Relaxed crystal structures

Ca4ReN4 (P-1), relaxed in PBEsol:
{"group": "P-1", "cell": {"a": 5.931, "b": 6.029, "c": 8.378, "alpha": 88.73, "beta": 73.21, "gamma": 69.64}, "sites": [["Ca", "2i", 0.0398, 0.2336, 0.4236], ["Ca", "2i", 0.2386, 0.7278, 0.1525], ["Ca", "2i", 0.2136, 0.2285, 0.0149], ["Ca", "2i", 0.4187, 0.2871, 0.6227], ["Re", "2i", 0.4013, 0.7861, 0.7552], ["N", "2i", 0.1704, 0.0186, 0.6711], ["N", "2i", 0.237, 0.579, 0.8734], ["N", "2i", 0.3019, 0.4673, 0.3745], ["N", "2i", 0.4093, 0.0101, 0.2139]]}

Zr4TaN4 (I4/m), relaxed in r2SCAN:
{"group": "I4/m", "cell": {"a": 7.086, "c": 4.638}, "sites": [["Zr", "8h", 0.1985, 0.4003, 0], ["Ta", "2a", 0, 0, 0], ["N", "8h", 0.0976, 0.7045, 0]]}
